Relaxed structures from a DFT study of NH2 adsorbed on diamond(100)-(2×1), with one H on each dimer atom

They can include metastable forms and reference structures, such as a clean host or a free molecule. Learned potentials proposed many of the starting structures, and made any amorphous part.

A slab (C128H34N, net moment 1 μB), relaxed in r2SCAN+rVV10 with the first 64 atoms held:
163
Lattice="10.0616 0 0 0 10.0616 0 0 0 25" pbc="T T F"
H 0 0.053 5.001
H 2.515 0.054 5
H 5.031 0.055 5
H 7.546 0.054 5
H 0 2.539 5.028
H 2.516 2.54 5.028
H 5.031 2.541 5.029
H 7.546 2.54 5.028
H 0 5.085 5
H 2.516 5.085 5
H 5.031 5.085 5.001
H 7.546 5.085 5
H 0 7.57 5.028
H 2.517 7.57 5.029
H 5.031 7.57 5.028
H 7.545 7.57 5.029
C 0 0.473 6.012
C 2.515 0.473 6.011
C 5.031 0.474 6.012
C 7.546 0.473 6.011
C 0 2.096 6.029
C 2.515 2.097 6.029
C 5.031 2.097 6.03
C 7.546 2.097 6.029
C 0 5.504 6.012
C 2.515 5.504 6.012
C 5.031 5.504 6.012
C 7.546 5.504 6.012
C 0 7.127 6.03
C 2.516 7.127 6.03
C 5.031 7.127 6.029
C 7.546 7.127 6.03
C 1.258 0.11 6.818
C 3.773 0.11 6.818
C 6.288 0.11 6.818
C 8.804 0.11 6.818
C 1.258 2.446 6.843
C 3.773 2.446 6.844
C 6.289 2.446 6.844
C 8.804 2.446 6.843
C 1.258 5.141 6.818
C 3.773 5.141 6.819
C 6.288 5.141 6.819
C 8.804 5.141 6.818
C 1.258 7.477 6.843
C 3.774 7.477 6.843
C 6.288 7.477 6.843
C 8.804 7.477 6.843
C 1.258 3.808 7.638
C 3.773 3.808 7.638
C 6.289 3.808 7.638
C 8.804 3.808 7.638
C 1.258 8.839 7.638
C 3.773 8.839 7.638
C 6.288 8.839 7.638
C 8.804 8.839 7.638
C 1.258 1.258 7.823
C 3.773 1.258 7.823
C 6.288 1.258 7.823
C 8.804 1.258 7.823
C 1.258 6.289 7.823
C 3.773 6.289 7.824
C 6.288 6.289 7.824
C 8.804 6.289 7.823
C 0 3.809 8.563
C 2.515 3.809 8.563
C 5.031 3.809 8.563
C 7.546 3.809 8.563
C 0 8.839 8.563
C 2.515 8.839 8.563
C 5.031 8.839 8.563
C 7.546 8.839 8.563
C 0 1.261 8.675
C 2.515 1.261 8.675
C 5.031 1.261 8.675
C 7.546 1.261 8.675
C 0 6.292 8.675
C 2.515 6.292 8.675
C 5.031 6.292 8.675
C 7.546 6.292 8.675
C 0 2.556 9.456
C 2.515 2.556 9.456
C 5.031 2.556 9.456
C 7.546 2.555 9.457
C 0 7.587 9.457
C 2.515 7.587 9.457
C 5.031 7.587 9.457
C 7.546 7.587 9.457
C 0 0.008 9.568
C 2.515 0.008 9.568
C 5.031 0.008 9.568
C 7.546 0.008 9.568
C 0 5.039 9.569
C 2.515 5.039 9.569
C 5.031 5.039 9.569
C 7.546 5.039 9.569
C 1.258 2.559 10.307
C 3.773 2.559 10.307
C 6.288 2.558 10.308
C 8.804 2.558 10.308
C 1.258 7.589 10.308
C 3.773 7.589 10.308
C 6.288 7.589 10.308
C 8.804 7.589 10.308
C 1.258 0.008 10.493
C 3.773 0.008 10.493
C 6.288 0.008 10.494
C 8.804 0.008 10.494
C 1.258 5.04 10.494
C 3.773 5.04 10.495
C 6.288 5.04 10.494
C 8.804 5.04 10.494
C 1.257 1.369 11.286
C 3.773 1.369 11.286
C 6.288 1.37 11.289
C 8.804 1.37 11.289
C 1.258 3.707 11.313
C 3.773 3.707 11.313
C 6.289 3.707 11.313
C 8.804 3.707 11.313
C 1.258 6.403 11.29
C 3.773 6.403 11.29
C 6.288 6.402 11.29
C 8.804 6.402 11.29
C 1.258 8.738 11.313
C 3.772 8.738 11.313
C 6.288 8.738 11.313
C 8.804 8.738 11.313
C 0.001 1.72 12.101
C 2.515 1.72 12.095
C 5.03 1.72 12.101
C 7.546 1.721 12.102
C 0 3.343 12.119
C 2.515 3.342 12.118
C 5.03 3.343 12.119
C 7.546 3.344 12.119
C 0 6.753 12.103
C 2.515 6.754 12.104
C 5.031 6.753 12.103
C 7.546 6.753 12.103
C 0 8.376 12.12
C 2.515 8.377 12.122
C 5.03 8.376 12.12
C 7.546 8.376 12.12
H 0.003 1.275 13.102
H 2.516 1.262 13.095
H 5.027 1.274 13.102
H 7.546 1.279 13.104
H 0 3.764 13.13
H 2.515 3.761 13.131
H 5.03 3.764 13.13
H 7.546 3.764 13.131
H 0.001 6.313 13.106
H 2.515 6.314 13.106
H 5.03 6.313 13.106
H 7.546 6.312 13.105
H 0.003 8.795 13.131
H 2.515 8.8 13.131
H 5.027 8.795 13.131
H 7.546 8.794 13.131
N 2.529 0.892 15.191
H 1.716 1.515 15.277
H 3.318 1.544 15.275

A slab (C128H34N, net moment 1 μB), relaxed in r2SCAN+rVV10 with the first 64 atoms held:
163
Lattice="10.0616 0 0 0 10.0616 0 0 0 25" pbc="T T F"
H 0 0.053 5.001
H 2.515 0.054 5
H 5.031 0.055 5
H 7.546 0.054 5
H 0 2.539 5.028
H 2.516 2.54 5.028
H 5.031 2.541 5.029
H 7.546 2.54 5.028
H 0 5.085 5
H 2.516 5.085 5
H 5.031 5.085 5.001
H 7.546 5.085 5
H 0 7.57 5.028
H 2.517 7.57 5.029
H 5.031 7.57 5.028
H 7.545 7.57 5.029
C 0 0.473 6.012
C 2.515 0.473 6.011
C 5.031 0.474 6.012
C 7.546 0.473 6.011
C 0 2.096 6.029
C 2.515 2.097 6.029
C 5.031 2.097 6.03
C 7.546 2.097 6.029
C 0 5.504 6.012
C 2.515 5.504 6.012
C 5.031 5.504 6.012
C 7.546 5.504 6.012
C 0 7.127 6.03
C 2.516 7.127 6.03
C 5.031 7.127 6.029
C 7.546 7.127 6.03
C 1.258 0.11 6.818
C 3.773 0.11 6.818
C 6.288 0.11 6.818
C 8.804 0.11 6.818
C 1.258 2.446 6.843
C 3.773 2.446 6.844
C 6.289 2.446 6.844
C 8.804 2.446 6.843
C 1.258 5.141 6.818
C 3.773 5.141 6.819
C 6.288 5.141 6.819
C 8.804 5.141 6.818
C 1.258 7.477 6.843
C 3.774 7.477 6.843
C 6.288 7.477 6.843
C 8.804 7.477 6.843
C 1.258 3.808 7.638
C 3.773 3.808 7.638
C 6.289 3.808 7.638
C 8.804 3.808 7.638
C 1.258 8.839 7.638
C 3.773 8.839 7.638
C 6.288 8.839 7.638
C 8.804 8.839 7.638
C 1.258 1.258 7.823
C 3.773 1.258 7.823
C 6.288 1.258 7.823
C 8.804 1.258 7.823
C 1.258 6.289 7.823
C 3.773 6.289 7.824
C 6.288 6.289 7.824
C 8.804 6.289 7.823
C 0 3.808 8.563
C 2.515 3.808 8.563
C 5.031 3.808 8.563
C 7.546 3.808 8.563
C 0 8.84 8.563
C 2.515 8.84 8.563
C 5.031 8.84 8.563
C 7.546 8.839 8.563
C 0 1.261 8.675
C 2.515 1.261 8.675
C 5.031 1.261 8.675
C 7.546 1.261 8.675
C 0 6.292 8.675
C 2.515 6.292 8.675
C 5.031 6.292 8.675
C 7.546 6.292 8.675
C 0 2.556 9.457
C 2.515 2.556 9.457
C 5.031 2.556 9.457
C 7.546 2.556 9.457
C 0 7.586 9.456
C 2.515 7.587 9.456
C 5.031 7.587 9.456
C 7.546 7.587 9.457
C 0 0.009 9.569
C 2.515 0.009 9.569
C 5.031 0.009 9.569
C 7.546 0.008 9.569
C 0 5.039 9.568
C 2.515 5.039 9.568
C 5.031 5.039 9.568
C 7.546 5.039 9.569
C 1.258 2.558 10.308
C 3.773 2.559 10.308
C 6.288 2.558 10.308
C 8.804 2.558 10.308
C 1.258 7.59 10.307
C 3.773 7.59 10.307
C 6.288 7.589 10.308
C 8.804 7.589 10.308
C 1.258 0.009 10.494
C 3.773 0.01 10.495
C 6.288 0.009 10.495
C 8.804 0.009 10.494
C 1.258 5.039 10.493
C 3.773 5.039 10.493
C 6.288 5.039 10.494
C 8.804 5.039 10.494
C 1.258 1.372 11.29
C 3.773 1.372 11.29
C 6.288 1.371 11.29
C 8.804 1.371 11.289
C 1.258 3.707 11.313
C 3.773 3.707 11.313
C 6.288 3.707 11.313
C 8.804 3.707 11.313
C 1.258 6.4 11.287
C 3.774 6.401 11.286
C 6.288 6.401 11.289
C 8.804 6.401 11.289
C 1.258 8.738 11.313
C 3.773 8.738 11.313
C 6.288 8.738 11.313
C 8.804 8.738 11.313
C 0 1.722 12.102
C 2.515 1.723 12.103
C 5.031 1.723 12.103
C 7.546 1.722 12.102
C 0 3.344 12.119
C 2.516 3.346 12.121
C 5.03 3.346 12.121
C 7.546 3.345 12.12
C 0.001 6.752 12.101
C 2.516 6.751 12.094
C 5.03 6.75 12.102
C 7.546 6.752 12.102
C 0 8.375 12.119
C 2.516 8.373 12.118
C 5.03 8.374 12.119
C 7.546 8.374 12.12
H 0 1.282 13.105
H 2.516 1.283 13.106
H 5.03 1.283 13.106
H 7.546 1.282 13.105
H 0.001 3.763 13.131
H 2.522 3.768 13.13
H 5.025 3.767 13.131
H 7.545 3.764 13.131
H 0.001 6.309 13.103
H 2.527 6.296 13.095
H 5.023 6.303 13.101
H 7.545 6.31 13.104
H 0 8.794 13.131
H 2.515 8.793 13.131
H 5.031 8.796 13.13
H 7.546 8.794 13.131
N 3.115 5.898 15.147
H 3.426 6.875 15.2
H 2.111 5.97 15.35

A slab (C128H34N, net moment 1 μB), relaxed in r2SCAN+rVV10 with the first 64 atoms held:
163
Lattice="10.0616 0 0 0 10.0616 0 0 0 25" pbc="T T F"
H 0 0.053 5.001
H 2.515 0.054 5
H 5.031 0.055 5
H 7.546 0.054 5
H 0 2.539 5.028
H 2.516 2.54 5.028
H 5.031 2.541 5.029
H 7.546 2.54 5.028
H 0 5.085 5
H 2.516 5.085 5
H 5.031 5.085 5.001
H 7.546 5.085 5
H 0 7.57 5.028
H 2.517 7.57 5.029
H 5.031 7.57 5.028
H 7.545 7.57 5.029
C 0 0.473 6.012
C 2.515 0.473 6.011
C 5.031 0.474 6.012
C 7.546 0.473 6.011
C 0 2.096 6.029
C 2.515 2.097 6.029
C 5.031 2.097 6.03
C 7.546 2.097 6.029
C 0 5.504 6.012
C 2.515 5.504 6.012
C 5.031 5.504 6.012
C 7.546 5.504 6.012
C 0 7.127 6.03
C 2.516 7.127 6.03
C 5.031 7.127 6.029
C 7.546 7.127 6.03
C 1.258 0.11 6.818
C 3.773 0.11 6.818
C 6.288 0.11 6.818
C 8.804 0.11 6.818
C 1.258 2.446 6.843
C 3.773 2.446 6.844
C 6.289 2.446 6.844
C 8.804 2.446 6.843
C 1.258 5.141 6.818
C 3.773 5.141 6.819
C 6.288 5.141 6.819
C 8.804 5.141 6.818
C 1.258 7.477 6.843
C 3.774 7.477 6.843
C 6.288 7.477 6.843
C 8.804 7.477 6.843
C 1.258 3.808 7.638
C 3.773 3.808 7.638
C 6.289 3.808 7.638
C 8.804 3.808 7.638
C 1.258 8.839 7.638
C 3.773 8.839 7.638
C 6.288 8.839 7.638
C 8.804 8.839 7.638
C 1.258 1.258 7.823
C 3.773 1.258 7.823
C 6.288 1.258 7.823
C 8.804 1.258 7.823
C 1.258 6.289 7.823
C 3.773 6.289 7.824
C 6.288 6.289 7.824
C 8.804 6.289 7.823
C 0 3.808 8.563
C 2.515 3.808 8.563
C 5.031 3.808 8.563
C 7.546 3.808 8.563
C 0 8.839 8.563
C 2.515 8.84 8.563
C 5.031 8.84 8.563
C 7.546 8.84 8.563
C 0 1.261 8.675
C 2.515 1.261 8.675
C 5.031 1.261 8.675
C 7.546 1.261 8.675
C 0 6.292 8.675
C 2.515 6.292 8.675
C 5.031 6.292 8.675
C 7.546 6.292 8.675
C 0 2.556 9.457
C 2.515 2.556 9.457
C 5.031 2.556 9.457
C 7.546 2.556 9.457
C 0 7.586 9.457
C 2.515 7.587 9.457
C 5.031 7.587 9.456
C 7.547 7.587 9.456
C 0 0.008 9.569
C 2.515 0.009 9.569
C 5.031 0.009 9.569
C 7.546 0.009 9.569
C 0 5.039 9.569
C 2.515 5.039 9.569
C 5.031 5.039 9.568
C 7.546 5.039 9.568
C 1.258 2.558 10.308
C 3.773 2.558 10.308
C 6.289 2.558 10.308
C 8.804 2.558 10.308
C 1.258 7.589 10.308
C 3.773 7.59 10.307
C 6.289 7.59 10.307
C 8.804 7.589 10.308
C 1.258 0.009 10.494
C 3.773 0.009 10.494
C 6.288 0.009 10.494
C 8.804 0.009 10.494
C 1.258 5.039 10.494
C 3.773 5.039 10.494
C 6.289 5.039 10.493
C 8.804 5.039 10.494
C 1.258 1.371 11.289
C 3.773 1.371 11.29
C 6.289 1.372 11.289
C 8.804 1.371 11.289
C 1.258 3.707 11.313
C 3.774 3.707 11.313
C 6.289 3.707 11.313
C 8.803 3.707 11.313
C 1.257 6.401 11.289
C 3.773 6.4 11.288
C 6.289 6.401 11.287
C 8.803 6.401 11.289
C 1.258 8.738 11.313
C 3.773 8.738 11.313
C 6.289 8.738 11.313
C 8.804 8.738 11.313
C 0 1.722 12.102
C 2.515 1.722 12.102
C 5.031 1.723 12.103
C 7.546 1.722 12.103
C 0 3.344 12.12
C 2.516 3.344 12.119
C 5.031 3.346 12.121
C 7.546 3.345 12.121
C 0 6.752 12.103
C 2.516 6.752 12.101
C 5.032 6.752 12.095
C 7.545 6.751 12.103
C 0 8.375 12.12
C 2.516 8.375 12.119
C 5.031 8.374 12.118
C 7.546 8.374 12.12
H 0 1.281 13.105
H 2.516 1.281 13.105
H 5.032 1.283 13.106
H 7.546 1.282 13.105
H 2.516 3.763 13.131
H 5.038 3.768 13.131
H 7.541 3.766 13.131
H 10.061 3.764 13.131
H -0.001 6.311 13.105
H 2.515 6.309 13.103
H 5.042 6.298 13.098
H 7.539 6.308 13.104
H 0 8.794 13.131
H 2.515 8.794 13.131
H 5.031 8.793 13.131
H 7.546 8.794 13.131
H 4.054 5.58 15.116
N 5.071 5.725 15.147
H 5.149 6.724 15.372

A slab (C128H34N, net moment 1 μB), relaxed in r2SCAN+rVV10 with the first 64 atoms held:
163
Lattice="10.0616 0 0 0 10.0616 0 0 0 25" pbc="T T F"
H 0 0.053 5.001
H 2.515 0.054 5
H 5.031 0.055 5
H 7.546 0.054 5
H 0 2.539 5.028
H 2.516 2.54 5.028
H 5.031 2.541 5.029
H 7.546 2.54 5.028
H 0 5.085 5
H 2.516 5.085 5
H 5.031 5.085 5.001
H 7.546 5.085 5
H 0 7.57 5.028
H 2.517 7.57 5.029
H 5.031 7.57 5.028
H 7.545 7.57 5.029
C 0 0.473 6.012
C 2.515 0.473 6.011
C 5.031 0.474 6.012
C 7.546 0.473 6.011
C 0 2.096 6.029
C 2.515 2.097 6.029
C 5.031 2.097 6.03
C 7.546 2.097 6.029
C 0 5.504 6.012
C 2.515 5.504 6.012
C 5.031 5.504 6.012
C 7.546 5.504 6.012
C 0 7.127 6.03
C 2.516 7.127 6.03
C 5.031 7.127 6.029
C 7.546 7.127 6.03
C 1.258 0.11 6.818
C 3.773 0.11 6.818
C 6.288 0.11 6.818
C 8.804 0.11 6.818
C 1.258 2.446 6.843
C 3.773 2.446 6.844
C 6.289 2.446 6.844
C 8.804 2.446 6.843
C 1.258 5.141 6.818
C 3.773 5.141 6.819
C 6.288 5.141 6.819
C 8.804 5.141 6.818
C 1.258 7.477 6.843
C 3.774 7.477 6.843
C 6.288 7.477 6.843
C 8.804 7.477 6.843
C 1.258 3.808 7.638
C 3.773 3.808 7.638
C 6.289 3.808 7.638
C 8.804 3.808 7.638
C 1.258 8.839 7.638
C 3.773 8.839 7.638
C 6.288 8.839 7.638
C 8.804 8.839 7.638
C 1.258 1.258 7.823
C 3.773 1.258 7.823
C 6.288 1.258 7.823
C 8.804 1.258 7.823
C 1.258 6.289 7.823
C 3.773 6.289 7.824
C 6.288 6.289 7.824
C 8.804 6.289 7.823
C 0 3.809 8.563
C 2.515 3.809 8.563
C 5.031 3.809 8.563
C 7.546 3.809 8.563
C 0 8.839 8.563
C 2.515 8.839 8.563
C 5.031 8.839 8.563
C 7.546 8.839 8.563
C 0 1.26 8.675
C 2.515 1.261 8.675
C 5.031 1.26 8.675
C 7.546 1.26 8.675
C 0 6.292 8.675
C 2.515 6.292 8.675
C 5.03 6.292 8.675
C 7.546 6.292 8.675
C 0 2.556 9.456
C 2.516 2.556 9.457
C 5.03 2.556 9.456
C 7.546 2.555 9.456
C 0 7.587 9.457
C 2.515 7.587 9.457
C 5.031 7.587 9.457
C 7.546 7.587 9.457
C 0 0.008 9.569
C 2.516 0.008 9.569
C 5.031 0.008 9.569
C 7.546 0.008 9.569
C 0 5.039 9.568
C 2.516 5.039 9.569
C 5.031 5.039 9.569
C 7.546 5.039 9.568
C 1.258 2.558 10.308
C 3.773 2.558 10.308
C 6.288 2.558 10.307
C 8.804 2.557 10.307
C 1.258 7.589 10.308
C 3.773 7.589 10.309
C 6.288 7.589 10.308
C 8.804 7.589 10.308
C 1.258 0.009 10.494
C 3.773 0.009 10.495
C 6.288 0.009 10.494
C 8.804 0.008 10.494
C 1.258 5.04 10.494
C 3.773 5.04 10.495
C 6.288 5.04 10.494
C 8.804 5.04 10.494
C 1.258 1.371 11.289
C 3.773 1.371 11.289
C 6.288 1.371 11.289
C 8.804 1.371 11.289
C 1.258 3.707 11.313
C 3.774 3.707 11.313
C 6.288 3.708 11.311
C 8.803 3.708 11.312
C 1.258 6.402 11.289
C 3.774 6.402 11.29
C 6.288 6.402 11.289
C 8.803 6.402 11.289
C 1.258 8.738 11.313
C 3.773 8.738 11.313
C 6.288 8.737 11.313
C 8.803 8.737 11.313
C 0 1.721 12.102
C 2.516 1.722 12.103
C 5.031 1.722 12.103
C 7.546 1.722 12.102
C 0 3.344 12.117
C 2.516 3.344 12.12
C 5.032 3.345 12.12
C 7.546 3.345 12.114
C 0 6.752 12.101
C 2.516 6.752 12.103
C 5.031 6.751 12.104
C 7.545 6.751 12.103
C 0 8.375 12.12
C 2.515 8.375 12.12
C 5.031 8.374 12.12
C 7.546 8.374 12.12
H 0 1.28 13.104
H 2.516 1.281 13.105
H 5.032 1.282 13.105
H 7.545 1.282 13.105
H 0 3.764 13.129
H 2.516 3.764 13.131
H 5.038 3.765 13.131
H 7.536 3.773 13.127
H 0.002 6.312 13.105
H 2.516 6.311 13.105
H 5.035 6.31 13.105
H 7.538 6.308 13.104
H 0 8.794 13.131
H 2.516 8.794 13.131
H 5.031 8.793 13.131
H 7.545 8.793 13.131
H 8.748 4.923 14.925
N 7.872 4.439 15.154
H 8.192 3.488 15.376

A slab (C128H34N, net moment 1 μB), relaxed in r2SCAN+rVV10 with the first 64 atoms held:
163
Lattice="10.0616 0 0 0 10.0616 0 0 0 25" pbc="T T F"
H 0 0.053 5.001
H 2.515 0.054 5
H 5.031 0.055 5
H 7.546 0.054 5
H 0 2.539 5.028
H 2.516 2.54 5.028
H 5.031 2.541 5.029
H 7.546 2.54 5.028
H 0 5.085 5
H 2.516 5.085 5
H 5.031 5.085 5.001
H 7.546 5.085 5
H 0 7.57 5.028
H 2.517 7.57 5.029
H 5.031 7.57 5.028
H 7.545 7.57 5.029
C 0 0.473 6.012
C 2.515 0.473 6.011
C 5.031 0.474 6.012
C 7.546 0.473 6.011
C 0 2.096 6.029
C 2.515 2.097 6.029
C 5.031 2.097 6.03
C 7.546 2.097 6.029
C 0 5.504 6.012
C 2.515 5.504 6.012
C 5.031 5.504 6.012
C 7.546 5.504 6.012
C 0 7.127 6.03
C 2.516 7.127 6.03
C 5.031 7.127 6.029
C 7.546 7.127 6.03
C 1.258 0.11 6.818
C 3.773 0.11 6.818
C 6.288 0.11 6.818
C 8.804 0.11 6.818
C 1.258 2.446 6.843
C 3.773 2.446 6.844
C 6.289 2.446 6.844
C 8.804 2.446 6.843
C 1.258 5.141 6.818
C 3.773 5.141 6.819
C 6.288 5.141 6.819
C 8.804 5.141 6.818
C 1.258 7.477 6.843
C 3.774 7.477 6.843
C 6.288 7.477 6.843
C 8.804 7.477 6.843
C 1.258 3.808 7.638
C 3.773 3.808 7.638
C 6.289 3.808 7.638
C 8.804 3.808 7.638
C 1.258 8.839 7.638
C 3.773 8.839 7.638
C 6.288 8.839 7.638
C 8.804 8.839 7.638
C 1.258 1.258 7.823
C 3.773 1.258 7.823
C 6.288 1.258 7.823
C 8.804 1.258 7.823
C 1.258 6.289 7.823
C 3.773 6.289 7.824
C 6.288 6.289 7.824
C 8.804 6.289 7.823
C 0 3.808 8.563
C 2.515 3.808 8.563
C 5.031 3.808 8.563
C 7.546 3.809 8.563
C 0 8.84 8.563
C 2.515 8.84 8.563
C 5.031 8.84 8.563
C 7.546 8.839 8.563
C 0 1.261 8.675
C 2.515 1.261 8.675
C 5.031 1.261 8.675
C 7.546 1.261 8.675
C 0 6.292 8.675
C 2.515 6.292 8.675
C 5.031 6.292 8.675
C 7.546 6.292 8.675
C 0 2.556 9.457
C 2.515 2.556 9.457
C 5.031 2.556 9.457
C 7.546 2.556 9.457
C 0 7.586 9.456
C 2.515 7.587 9.457
C 5.031 7.587 9.457
C 7.546 7.587 9.457
C 0 0.009 9.569
C 2.515 0.009 9.569
C 5.031 0.009 9.569
C 7.546 0.008 9.569
C 0 5.039 9.568
C 2.515 5.039 9.568
C 5.031 5.039 9.569
C 7.546 5.039 9.569
C 1.258 2.558 10.308
C 3.773 2.558 10.308
C 6.288 2.558 10.308
C 8.804 2.558 10.308
C 1.258 7.59 10.307
C 3.773 7.59 10.308
C 6.289 7.589 10.308
C 8.804 7.589 10.308
C 1.258 0.009 10.495
C 3.773 0.009 10.494
C 6.288 0.009 10.494
C 8.804 0.009 10.494
C 1.258 5.039 10.494
C 3.773 5.039 10.494
C 6.289 5.04 10.494
C 8.804 5.04 10.494
C 1.258 1.371 11.289
C 3.773 1.371 11.29
C 6.289 1.371 11.289
C 8.804 1.371 11.289
C 1.257 3.707 11.312
C 3.772 3.707 11.313
C 6.289 3.707 11.313
C 8.804 3.707 11.313
C 1.257 6.401 11.287
C 3.773 6.401 11.288
C 6.289 6.401 11.289
C 8.805 6.402 11.29
C 1.257 8.738 11.313
C 3.773 8.738 11.313
C 6.289 8.738 11.313
C 8.804 8.738 11.313
C 0 1.722 12.103
C 2.515 1.722 12.103
C 5.031 1.721 12.102
C 7.546 1.722 12.103
C 0 3.345 12.12
C 2.515 3.345 12.12
C 5.031 3.344 12.118
C 7.546 3.344 12.12
C 0.001 6.751 12.103
C 2.515 6.751 12.098
C 5.031 6.752 12.1
C 7.546 6.752 12.103
C 0 8.374 12.12
C 2.515 8.374 12.119
C 5.031 8.375 12.119
C 7.546 8.375 12.12
H 0 1.282 13.105
H 2.514 1.282 13.105
H 5.031 1.281 13.105
H 7.547 1.281 13.105
H 0.004 3.765 13.131
H 2.508 3.767 13.13
H 5.033 3.763 13.131
H 7.547 3.764 13.131
H 0.006 6.31 13.105
H 2.505 6.303 13.102
H 5.031 6.311 13.103
H 7.547 6.311 13.105
H 0.001 8.793 13.131
H 2.514 8.792 13.131
H 5.031 8.794 13.131
H 7.547 8.794 13.131
H 3.748 5.161 14.918
N 2.895 5.685 15.148
H 3.251 6.633 15.32

A slab (C128H34N, net moment 1 μB), relaxed in r2SCAN+rVV10 with the first 64 atoms held:
163
Lattice="10.0616 0 0 0 10.0616 0 0 0 25" pbc="T T F"
H 0 0.053 5.001
H 2.515 0.054 5
H 5.031 0.055 5
H 7.546 0.054 5
H 0 2.539 5.028
H 2.516 2.54 5.028
H 5.031 2.541 5.029
H 7.546 2.54 5.028
H 0 5.085 5
H 2.516 5.085 5
H 5.031 5.085 5.001
H 7.546 5.085 5
H 0 7.57 5.028
H 2.517 7.57 5.029
H 5.031 7.57 5.028
H 7.545 7.57 5.029
C 0 0.473 6.012
C 2.515 0.473 6.011
C 5.031 0.474 6.012
C 7.546 0.473 6.011
C 0 2.096 6.029
C 2.515 2.097 6.029
C 5.031 2.097 6.03
C 7.546 2.097 6.029
C 0 5.504 6.012
C 2.515 5.504 6.012
C 5.031 5.504 6.012
C 7.546 5.504 6.012
C 0 7.127 6.03
C 2.516 7.127 6.03
C 5.031 7.127 6.029
C 7.546 7.127 6.03
C 1.258 0.11 6.818
C 3.773 0.11 6.818
C 6.288 0.11 6.818
C 8.804 0.11 6.818
C 1.258 2.446 6.843
C 3.773 2.446 6.844
C 6.289 2.446 6.844
C 8.804 2.446 6.843
C 1.258 5.141 6.818
C 3.773 5.141 6.819
C 6.288 5.141 6.819
C 8.804 5.141 6.818
C 1.258 7.477 6.843
C 3.774 7.477 6.843
C 6.288 7.477 6.843
C 8.804 7.477 6.843
C 1.258 3.808 7.638
C 3.773 3.808 7.638
C 6.289 3.808 7.638
C 8.804 3.808 7.638
C 1.258 8.839 7.638
C 3.773 8.839 7.638
C 6.288 8.839 7.638
C 8.804 8.839 7.638
C 1.258 1.258 7.823
C 3.773 1.258 7.823
C 6.288 1.258 7.823
C 8.804 1.258 7.823
C 1.258 6.289 7.823
C 3.773 6.289 7.824
C 6.288 6.289 7.824
C 8.804 6.289 7.823
C 0 3.809 8.563
C 2.515 3.809 8.563
C 5.031 3.809 8.563
C 7.546 3.809 8.563
C 0 8.839 8.563
C 2.515 8.839 8.563
C 5.031 8.839 8.563
C 7.546 8.839 8.563
C 0 1.261 8.675
C 2.515 1.261 8.675
C 5.031 1.261 8.675
C 7.546 1.261 8.675
C 0 6.292 8.675
C 2.515 6.292 8.675
C 5.031 6.292 8.675
C 7.546 6.292 8.675
C 0 2.555 9.456
C 2.515 2.556 9.456
C 5.031 2.556 9.456
C 7.546 2.555 9.457
C 0 7.587 9.457
C 2.515 7.587 9.457
C 5.031 7.587 9.457
C 7.546 7.587 9.457
C 0 0.008 9.568
C 2.515 0.008 9.568
C 5.031 0.008 9.568
C 7.546 0.008 9.568
C 0 5.039 9.569
C 2.515 5.04 9.569
C 5.031 5.039 9.569
C 7.546 5.039 9.569
C 1.258 2.559 10.307
C 3.773 2.559 10.307
C 6.288 2.558 10.308
C 8.804 2.558 10.308
C 1.258 7.589 10.308
C 3.773 7.589 10.308
C 6.288 7.589 10.308
C 8.804 7.589 10.308
C 1.258 0.008 10.493
C 3.773 0.008 10.493
C 6.288 0.009 10.494
C 8.804 0.009 10.494
C 1.258 5.04 10.494
C 3.773 5.04 10.495
C 6.288 5.04 10.495
C 8.804 5.04 10.494
C 1.257 1.369 11.287
C 3.773 1.37 11.286
C 6.288 1.37 11.289
C 8.804 1.37 11.289
C 1.258 3.707 11.313
C 3.773 3.707 11.313
C 6.289 3.707 11.313
C 8.804 3.707 11.313
C 1.258 6.403 11.29
C 3.773 6.403 11.29
C 6.288 6.402 11.29
C 8.804 6.402 11.289
C 1.258 8.738 11.313
C 3.773 8.738 11.313
C 6.288 8.738 11.313
C 8.804 8.738 11.313
C 0.001 1.721 12.101
C 2.516 1.72 12.095
C 5.03 1.72 12.101
C 7.546 1.721 12.102
C 0 3.344 12.119
C 2.515 3.342 12.118
C 5.03 3.343 12.119
C 7.546 3.344 12.119
C 0 6.753 12.103
C 2.515 6.754 12.103
C 5.031 6.753 12.103
C 7.546 6.753 12.103
C 0 8.376 12.12
C 2.515 8.377 12.122
C 5.03 8.376 12.12
C 7.546 8.376 12.12
H 0.002 1.276 13.103
H 2.52 1.263 13.096
H 5.027 1.273 13.101
H 7.546 1.279 13.104
H 0 3.764 13.13
H 2.515 3.761 13.13
H 5.031 3.765 13.13
H 7.546 3.764 13.131
H 0 6.313 13.105
H 2.515 6.314 13.106
H 5.03 6.314 13.106
H 7.546 6.312 13.105
H 0.002 8.795 13.131
H 2.518 8.8 13.131
H 5.027 8.796 13.131
H 7.546 8.794 13.131
N 2.795 1.07 15.191
H 3.492 1.823 15.158
H 1.915 1.585 15.315
